Relaxed structures: Fd-3m La2Hf2O7(110) on P-421m BaSe3(001)

2 cells of La2Hf2O7(110) on 3 of BaSe3(001), with [1-10] along [100]; the film is strained by +2.1% and −3.7% in the plane and +0.6% along its normal. The learned potential PET-MAD placed the film on the substrate, for up to three pairs of terminations. DFT then relaxed up to 6 Å on each side of the interface, with the rest of the substrate held and the rest of the film rigid, and the same atoms of each slab alone.

The interface (36 Ba, 40 Hf, 40 La, 140 O and 108 Se atoms), relaxed in r2SCAN+rVV10:
364
Lattice="7.3075 0 0 0 21.9226 0 0 0 60.48" pbc="T T F"
Se 5.935 2.296 7.005
Se 1.35 5.029 7.015
Se 5.935 9.604 7.005
Se 1.35 12.337 7.015
Se 5.935 16.912 7.005
Se 1.35 19.644 7.015
Se 7.296 3.659 8.394
Se 7.296 10.967 8.394
Se 7.296 18.274 8.394
Ba 7.306 0.019 8.929
Ba 3.65 3.667 8.926
Ba 7.306 7.326 8.929
Ba 3.65 10.975 8.926
Ba 7.306 14.634 8.929
Ba 3.65 18.282 8.926
Se 3.659 0.01 9.779
Se 3.659 7.317 9.779
Se 3.659 14.625 9.779
Se 2.22 1.436 11.015
Se 5.088 5.876 11.007
Se 2.22 8.744 11.015
Se 5.088 13.183 11.007
Se 2.22 16.051 11.015
Se 5.088 20.491 11.007
Se 5.886 2.237 11.181
Se 1.414 5.074 11.178
Se 5.886 9.545 11.181
Se 1.414 12.381 11.178
Se 5.886 16.852 11.181
Se 1.414 19.689 11.178
Se 0 3.654 12.483
Se 0 10.961 12.483
Se 0 18.269 12.483
Ba 0 0 13.207
Ba 3.654 3.654 13.207
Ba 0 7.308 13.207
Ba 3.654 10.961 13.207
Ba 0 14.615 13.207
Ba 3.654 18.269 13.207
Se 3.654 0 13.931
Se 3.654 7.308 13.931
Se 3.654 14.615 13.931
Se 2.256 1.397 15.263
Se 5.051 5.91 15.263
Se 2.256 8.705 15.263
Se 5.051 13.218 15.263
Se 2.256 16.012 15.263
Se 5.051 20.525 15.263
Se 5.91 2.256 15.379
Se 1.397 5.051 15.379
Se 5.91 9.564 15.379
Se 1.397 12.359 15.379
Se 5.91 16.871 15.379
Se 1.397 19.666 15.379
Se 0 3.654 16.711
Se 0 10.961 16.711
Se 0 18.269 16.711
Ba 0 0 17.436
Ba 3.654 3.654 17.436
Ba 0 7.308 17.436
Ba 3.654 10.961 17.436
Ba 0 14.615 17.436
Ba 3.654 18.269 17.436
Se 3.654 0 18.16
Se 3.654 7.308 18.16
Se 3.654 14.615 18.16
Se 2.256 1.397 19.492
Se 5.051 5.91 19.492
Se 2.256 8.705 19.492
Se 5.051 13.218 19.492
Se 2.256 16.012 19.492
Se 5.051 20.525 19.492
Se 5.91 2.256 19.608
Se 1.397 5.051 19.608
Se 5.91 9.564 19.608
Se 1.397 12.359 19.608
Se 5.91 16.871 19.608
Se 1.397 19.666 19.608
Se 0 3.654 20.94
Se 0 10.961 20.94
Se 0 18.269 20.94
Ba 0 0 21.664
Ba 3.654 3.654 21.664
Ba 0 7.308 21.664
Ba 3.654 10.961 21.664
Ba 0 14.615 21.664
Ba 3.654 18.269 21.664
Se 3.654 0 22.389
Se 3.654 7.308 22.389
Se 3.654 14.615 22.389
Se 2.256 1.397 23.721
Se 5.051 5.91 23.721
Se 2.256 8.705 23.721
Se 5.051 13.218 23.721
Se 2.256 16.012 23.721
Se 5.051 20.525 23.721
Se 5.91 2.256 23.837
Se 1.397 5.051 23.837
Se 5.91 9.564 23.837
Se 1.397 12.359 23.837
Se 5.91 16.871 23.837
Se 1.397 19.666 23.837
Se 0 3.654 25.169
Se 0 10.961 25.169
Se 0 18.269 25.169
Ba 0 0 25.893
Ba 3.654 3.654 25.893
Ba 0 7.308 25.893
Ba 3.654 10.961 25.893
Ba 0 14.615 25.893
Ba 3.654 18.269 25.893
Se 3.701 21.89 26.507
Se 3.666 7.304 26.645
Se 3.597 14.642 26.569
Se 2.15 16.072 27.781
Se 5.107 20.458 27.785
Se 2.317 1.368 27.901
Se 5.115 5.91 27.927
Se 2.282 8.73 27.975
Se 4.996 13.292 27.973
Se 1.403 19.668 28.024
Se 5.911 2.239 28.082
Se 1.365 12.438 28.124
Se 5.879 16.811 28.172
Se 1.438 5.08 28.266
Se 5.835 9.63 28.353
Se 0.005 18.293 29.348
Se 7.301 3.6 29.435
Se 7.269 11.107 29.509
Ba 7.3 0.007 30.079
Ba 3.462 18.076 30.15
Ba 3.774 3.659 30.25
Ba 0.129 7.46 30.346
Ba 3.51 11.43 30.32
Ba 0.024 14.649 30.316
Se 3.648 21.73 30.263
Se 3.93 7.27 30.751
Se 3.409 14.822 30.819
Se 5.022 20.371 31.724
Se 2.473 1.194 31.961
Se 5.24 5.87 32.16
Se 2.692 8.733 32.179
Se 2.098 16.087 32.368
Se 5.12 13.566 32.512
O 2.072 12.445 33.48
O 6.194 1.759 33.787
O 6.256 12.683 33.914
O 2.013 2.121 34.07
La 4.315 0.195 34.212
La 4.133 11.036 34.193
Hf 0.556 11.456 34.346
Hf 0.555 0.709 34.369
O 6.378 9.999 34.494
O 1.961 10.049 34.72
O 6.484 21.097 34.677
O 2.043 21.214 34.722
La 2.494 14.35 35.122
O 4.25 19.839 35.523
O 4.178 8.889 35.586
La 5.944 3.338 35.656
O 0.539 7.763 35.941
O 4.054 12.595 35.893
O 0.612 18.774 35.878
O 4.166 4.871 36.041
O 0.651 15.336 35.954
O 4.214 15.747 36.005
O 4.284 1.647 36.06
La 2.367 3.206 36.116
O 0.499 4.496 36.057
Hf 6.101 8.737 36.118
O 0.631 12.307 36.082
La 6.03 14.136 36.096
Hf 6.159 19.711 36.137
Hf 2.34 19.766 36.126
O 0.429 1.413 36.174
Hf 2.284 8.699 36.209
O 6.247 10.102 37.526
O 2.727 18.263 37.537
O 2.649 7.29 37.648
O 5.708 7.31 37.571
O 2.099 10.066 37.626
O 5.792 18.23 37.551
O 2.179 21.038 37.633
O 6.305 21.017 37.617
La 0.503 5.898 37.842
Hf 4.197 5.865 37.836
La 0.652 16.825 37.764
Hf 4.234 16.824 37.797
Hf 0.519 11.463 38.033
Hf 0.57 0.488 38.059
La 4.271 0.683 38.133
La 4.086 11.685 38.07
O 2.686 4.573 38.344
O 5.685 4.567 38.338
O 6.323 12.819 38.29
O 5.756 15.505 38.27
O 2.06 1.847 38.352
O 2.754 15.601 38.429
O 6.416 1.77 38.52
O 1.969 12.732 38.519
O 4.185 10.125 39.841
O 4.245 17.75 39.838
O 0.581 18.185 39.801
O 4.197 2.342 39.901
Hf 2.357 3.257 39.903
Hf 6.043 3.26 39.894
O 0.548 4.164 39.905
O 4.205 6.799 39.86
O 0.529 7.28 39.851
La 2.396 8.621 39.904
La 5.985 8.638 39.883
O 0.489 10.524 39.855
O 4.209 13.293 39.874
Hf 2.364 14.232 39.886
Hf 6.043 14.222 39.89
O 0.543 15.105 39.894
La 6.025 19.547 39.867
La 2.42 19.575 39.873
O 4.231 21.031 39.887
O 0.583 21.469 39.873
O 2.053 1.858 41.443
O 6.355 1.86 41.445
O 2.703 4.572 41.445
O 5.706 4.572 41.446
O 2.053 12.819 41.443
O 6.355 12.821 41.445
O 2.703 15.533 41.445
O 5.706 15.533 41.446
Hf 0.55 0.476 41.787
La 4.205 0.475 41.788
La 0.551 5.956 41.79
Hf 4.205 5.955 41.789
Hf 0.55 11.438 41.787
La 4.205 11.436 41.788
La 0.551 16.917 41.79
Hf 4.205 16.916 41.789
O 2.706 7.343 42.134
O 5.705 7.34 42.133
O 2.052 10.053 42.131
O 6.355 10.051 42.129
O 2.706 18.304 42.134
O 5.705 18.301 42.133
O 2.052 21.014 42.131
O 6.355 21.012 42.129
O 0.55 1.34 43.697
O 4.205 1.814 43.698
La 2.377 3.213 43.697
La 6.03 3.217 43.698
O 0.55 4.616 43.697
O 4.203 5.089 43.697
O 0.551 7.777 43.693
Hf 2.377 8.696 43.697
Hf 6.032 8.698 43.696
O 4.205 9.616 43.701
O 0.55 12.302 43.697
O 4.205 12.775 43.698
La 2.377 14.175 43.697
La 6.03 14.178 43.698
O 0.55 15.577 43.697
O 4.203 16.05 43.697
O 0.551 18.738 43.693
Hf 2.377 19.657 43.697
Hf 6.032 19.66 43.696
O 4.205 20.578 43.701
O 2.702 7.34 45.263
O 5.707 7.338 45.261
O 2.053 10.053 45.264
O 6.356 10.052 45.262
O 2.702 18.302 45.263
O 5.707 18.3 45.261
O 2.053 21.014 45.264
O 6.356 21.013 45.262
Hf 0.551 0.474 45.606
La 4.205 0.475 45.608
La 0.551 5.955 45.606
Hf 4.204 5.957 45.604
Hf 0.551 11.436 45.606
La 4.205 11.437 45.608
La 0.551 16.917 45.606
Hf 4.204 16.918 45.604
O 2.701 4.57 45.947
O 5.706 4.572 45.949
O 2.701 15.531 45.947
O 5.706 15.534 45.949
O 2.051 1.859 45.951
O 6.36 1.862 45.951
O 2.051 12.82 45.951
O 6.36 12.823 45.951
O 4.204 2.296 47.511
Hf 2.378 3.218 47.514
Hf 6.031 3.215 47.514
O 0.551 4.136 47.518
O 4.204 6.821 47.515
O 0.551 7.294 47.516
La 2.376 8.697 47.516
La 6.03 8.694 47.515
O 4.204 10.097 47.515
O 0.549 10.57 47.514
O 4.204 13.258 47.511
Hf 2.378 14.179 47.514
Hf 6.031 14.176 47.514
O 0.551 15.097 47.518
O 4.204 17.782 47.515
O 0.551 18.256 47.516
La 2.376 19.659 47.516
La 6.03 19.655 47.515
O 4.204 21.058 47.515
O 0.549 21.531 47.514
O 2.052 1.829 49.031
O 6.358 1.829 49.03
O 2.714 4.567 49.047
O 5.693 4.568 49.046
O 2.052 12.79 49.031
O 6.358 12.79 49.03
O 2.714 15.528 49.047
O 5.693 15.53 49.046
La 4.206 0.65 49.285
La 4.206 11.612 49.285
Hf 0.55 0.509 49.366
Hf 0.55 11.47 49.366
Hf 4.204 5.903 49.539
Hf 4.204 16.865 49.539
La 0.548 5.923 49.556
La 0.548 16.884 49.556
O 2.675 7.321 49.817
O 5.735 7.319 49.818
O 2.118 10.083 49.774
O 6.29 10.082 49.773
O 2.675 18.282 49.817
O 5.735 18.281 49.818
O 2.118 21.045 49.774
O 6.29 21.044 49.773
O 0.55 1.406 51.236
O 0.55 12.367 51.236
O 0.548 4.465 51.305
O 4.2 4.821 51.328
Hf 2.291 8.788 51.277
Hf 6.119 8.79 51.28
O 0.548 15.427 51.305
O 4.2 15.782 51.328
Hf 2.291 19.749 51.277
Hf 6.119 19.752 51.28
O 4.204 1.548 51.352
La 2.417 3.237 51.424
La 5.986 3.242 51.444
O 4.204 12.509 51.352
La 2.417 14.199 51.424
La 5.986 14.204 51.444
O 0.551 7.804 51.483
O 0.551 18.765 51.483
O 4.205 8.888 51.865
O 4.205 19.849 51.865
O 1.979 10.138 52.765
O 6.433 10.138 52.765
O 1.979 21.099 52.765
O 6.433 21.099 52.765
Hf 0.55 0.692 53.037
Hf 0.55 11.653 53.037
La 4.199 0.323 53.228
La 4.199 11.284 53.228
O 2.227 1.799 53.434
O 6.184 1.799 53.433
O 2.227 12.76 53.434
O 6.184 12.76 53.433

The strained slab of Fd-3m La2Hf2O7(110) alone (40 Hf, 40 La and 140 O atoms), relaxed in r2SCAN+rVV10:
220
Lattice="7.3075 0 0 0 21.9226 0 0 0 33.6" pbc="T T F"
O 2.214 1.796 7.064
O 6.177 1.797 7.062
O 2.214 12.758 7.064
O 6.176 12.758 7.063
La 4.194 0.303 7.27
La 4.194 11.266 7.27
Hf 0.541 0.687 7.444
Hf 0.541 11.649 7.444
O 1.97 10.135 7.698
O 6.419 10.135 7.698
O 1.971 21.095 7.698
O 6.419 21.096 7.698
O 4.195 8.935 8.625
O 4.195 19.894 8.624
O 0.541 7.84 9.022
O 0.541 18.801 9.022
La 2.399 3.2 9.074
La 5.99 3.202 9.068
O 0.541 4.462 9.144
O 4.194 4.812 9.145
La 2.399 14.163 9.072
La 5.99 14.164 9.069
O 0.541 15.424 9.144
O 4.195 15.775 9.145
O 4.196 1.543 9.156
Hf 2.286 8.822 9.215
Hf 6.103 8.822 9.215
O 4.195 12.505 9.156
Hf 2.286 19.782 9.215
Hf 6.104 19.783 9.215
O 0.54 1.379 9.25
O 0.541 12.341 9.25
O 2.674 7.336 10.652
O 5.715 7.337 10.653
O 2.126 10.117 10.706
O 6.263 10.117 10.706
O 2.673 18.297 10.654
O 5.716 18.297 10.654
O 2.127 21.078 10.706
O 6.263 21.078 10.706
Hf 4.194 5.898 10.896
La 0.541 5.962 10.862
La 0.541 16.923 10.864
Hf 4.194 16.86 10.896
Hf 0.542 0.525 11.16
Hf 0.541 11.487 11.16
La 4.197 0.668 11.253
La 4.196 11.63 11.252
O 2.688 4.607 11.431
O 5.7 4.607 11.432
O 2.689 15.568 11.431
O 5.7 15.568 11.432
O 2.03 1.873 11.464
O 6.362 1.873 11.466
O 2.029 12.834 11.464
O 6.361 12.834 11.466
O 4.194 6.809 12.944
O 0.541 7.263 12.924
O 4.194 17.771 12.944
O 0.541 18.225 12.925
O 4.195 2.347 12.995
Hf 2.356 3.292 12.986
Hf 6.033 3.292 12.986
O 0.541 4.158 13.012
La 2.394 8.619 12.978
La 5.993 8.615 12.977
O 4.194 10.076 12.996
O 0.541 10.548 12.966
O 4.195 13.308 12.995
Hf 2.357 14.253 12.986
Hf 6.033 14.253 12.986
O 0.541 15.12 13.011
La 2.394 19.58 12.978
La 5.993 19.576 12.977
O 4.195 21.038 12.997
O 0.542 21.509 12.966
O 2.043 1.878 14.541
O 6.346 1.88 14.543
O 2.693 4.592 14.543
O 5.697 4.592 14.544
O 2.043 12.839 14.541
O 6.346 12.841 14.543
O 2.693 15.553 14.543
O 5.697 15.553 14.544
Hf 0.54 0.497 14.885
La 4.195 0.495 14.886
La 0.541 5.976 14.888
Hf 4.196 5.975 14.887
Hf 0.54 11.458 14.885
La 4.195 11.456 14.886
La 0.541 16.938 14.888
Hf 4.196 16.937 14.887
O 2.696 7.363 15.232
O 5.695 7.36 15.231
O 2.043 10.073 15.229
O 6.346 10.071 15.227
O 2.696 18.324 15.232
O 5.695 18.322 15.231
O 2.043 21.035 15.229
O 6.346 21.032 15.227
O 0.541 1.361 16.796
O 4.195 1.834 16.796
La 2.367 3.234 16.795
La 6.02 3.237 16.796
O 0.54 4.636 16.796
O 4.193 5.109 16.795
O 0.541 7.798 16.791
Hf 2.367 8.716 16.795
Hf 6.022 8.719 16.794
O 4.195 9.636 16.799
O 0.541 12.322 16.796
O 4.195 12.795 16.796
La 2.367 14.195 16.795
La 6.02 14.198 16.796
O 0.54 15.597 16.796
O 4.193 16.07 16.795
O 0.541 18.759 16.791
Hf 2.367 19.677 16.795
Hf 6.022 19.68 16.794
O 4.195 20.598 16.799
O 2.692 7.361 18.361
O 5.697 7.359 18.359
O 2.043 10.073 18.362
O 6.347 10.072 18.361
O 2.692 18.322 18.361
O 5.697 18.32 18.359
O 2.043 21.034 18.362
O 6.347 21.034 18.361
Hf 0.542 0.495 18.705
La 4.195 0.496 18.706
La 0.541 5.976 18.704
Hf 4.194 5.977 18.702
Hf 0.542 11.456 18.705
La 4.195 11.457 18.706
La 0.541 16.937 18.704
Hf 4.194 16.939 18.702
O 2.042 1.879 19.049
O 6.35 1.882 19.049
O 2.692 4.59 19.045
O 5.697 4.593 19.047
O 2.042 12.841 19.049
O 6.35 12.843 19.049
O 2.692 15.552 19.045
O 5.697 15.554 19.047
O 4.195 2.317 20.609
Hf 2.368 3.238 20.612
Hf 6.021 3.235 20.612
O 0.541 4.156 20.617
O 4.195 6.841 20.613
O 0.541 7.315 20.614
La 2.366 8.718 20.614
La 6.021 8.714 20.613
O 4.194 10.117 20.613
O 0.539 10.59 20.612
O 4.195 13.278 20.609
Hf 2.368 14.2 20.612
Hf 6.021 14.197 20.612
O 0.541 15.117 20.617
O 4.195 17.803 20.613
O 0.541 18.276 20.614
La 2.366 19.679 20.614
La 6.021 19.676 20.613
O 4.194 21.078 20.613
O 0.539 21.551 20.612
O 2.042 1.849 22.13
O 6.348 1.849 22.129
O 2.704 4.587 22.145
O 5.683 4.589 22.144
O 2.042 12.811 22.13
O 6.348 12.81 22.129
O 2.704 15.548 22.145
O 5.683 15.55 22.144
La 4.196 0.671 22.383
La 4.196 11.632 22.383
Hf 0.54 0.529 22.464
Hf 0.54 11.49 22.464
Hf 4.194 5.924 22.637
Hf 4.194 16.885 22.637
La 0.539 5.943 22.654
La 0.539 16.904 22.654
O 2.665 7.341 22.915
O 5.725 7.34 22.916
O 2.108 10.104 22.872
O 6.28 10.102 22.871
O 2.665 18.302 22.915
O 5.725 18.301 22.916
O 2.108 21.065 22.872
O 6.28 21.064 22.871
O 0.54 1.426 24.334
O 0.54 12.387 24.334
O 4.194 1.568 24.45
O 0.538 4.486 24.403
O 4.191 4.841 24.426
Hf 2.281 8.808 24.375
Hf 6.109 8.811 24.378
O 4.194 12.529 24.45
O 0.538 15.447 24.403
O 4.191 15.803 24.426
Hf 2.281 19.769 24.375
Hf 6.109 19.772 24.378
La 2.407 3.258 24.523
La 5.977 3.263 24.542
La 2.407 14.219 24.523
La 5.977 14.224 24.542
O 0.541 7.824 24.581
O 0.541 18.786 24.581
O 4.196 8.908 24.963
O 4.196 19.869 24.963
O 1.97 10.158 25.864
O 6.424 10.158 25.864
O 1.97 21.12 25.864
O 6.424 21.12 25.864
Hf 0.541 0.713 26.135
Hf 0.541 11.674 26.135
La 4.189 0.344 26.326
La 4.189 11.305 26.326
O 2.218 1.819 26.532
O 6.174 1.819 26.531
O 2.218 12.78 26.532
O 6.174 12.781 26.531
